Relaxed point defects in La2NiGa (P21/m)

Each is one defect in a periodic cell, named by the atoms that it adds and removes. Nearby atoms may have rearranged, and its site needn't be the most stable one. Unless it was free, the lattice is the bulk crystal's, which may come from another functional.

One interstitial O atom (Ga16La32Ni16O), relaxed in r2SCAN with the lattice free:
65
Lattice="-9.4525 0.0001 -8.6289 10.5942 -8.9718 0.1865 -10.5943 -8.9717 -0.1866" pbc="T T T"
La -8.123 -14.594 -7.763
La -13.45 -10.087 -7.83
La -8.162 -10.121 -7.752
La -13.45 -5.652 -7.83
La -8.162 -5.618 -7.752
La -8.123 -1.145 -7.763
La -2.847 -10.123 -7.66
La -2.846 -5.616 -7.66
Ni -15.921 -10.127 -6.976
Ni -10.575 -14.603 -6.894
Ni -10.616 -10.107 -6.94
Ni -5.342 -10.109 -6.916
Ni -10.616 -5.631 -6.94
Ni -5.341 -5.629 -6.916
Ni -5.327 -14.584 -6.789
Ga -16.544 -7.869 -6.849
Ni 0.019 -10.107 -6.708
Ga -11.36 -12.358 -6.433
Ga -6.077 -12.337 -6.356
Ga -11.406 -7.869 -6.419
Ga -6.044 -7.869 -6.443
Ga -6.077 -3.401 -6.356
Ga -0.766 -12.352 -6.246
Ga -0.651 -7.869 -6.191
La -8.793 -12.35 -4.763
La -14.172 -7.869 -4.751
La -8.758 -7.869 -4.832
La -3.47 -7.869 -4.752
La -8.793 -3.388 -4.763
La -3.496 -12.392 -4.699
La -3.496 -3.347 -4.699
La 2.069 -7.869 -4.446
La -11.213 -10.098 -4.029
La -5.909 -10.084 -3.973
La -5.909 -5.655 -3.973
La -5.859 -14.528 -3.908
La -0.619 -14.613 -3.842
La -0.661 -10.114 -3.822
La -0.661 -5.624 -3.822
La 4.735 -10.183 -3.721
O 4.271 -7.869 -3.434
Ga -8.634 -10.113 -2.377
Ga -8.634 -5.626 -2.377
Ga -3.367 -10.124 -2.255
Ga -3.367 -5.614 -2.255
Ga -3.3 -14.58 -2.237
Ga -3.3 -1.159 -2.237
Ga 1.905 -10.159 -2.143
Ga 1.905 -5.58 -2.143
Ni -9.36 -7.869 -1.879
Ni -4.092 -12.359 -1.754
Ni -4.034 -7.869 -1.826
Ni -4.092 -3.38 -1.754
Ni 1.166 -12.388 -1.663
Ni 1.153 -7.869 -1.688
Ni 1.166 -3.351 -1.663
Ni 6.82 -7.869 -1.357
La -6.512 -7.869 -1.174
La -6.555 -12.337 -0.95
La 4.082 -7.869 -0.919
La -1.17 -16.841 -0.805
La 4.04 -12.373 -0.763
La -1.254 -12.343 -0.842
La -1.256 -7.869 -0.849
La -1.254 -3.396 -0.842
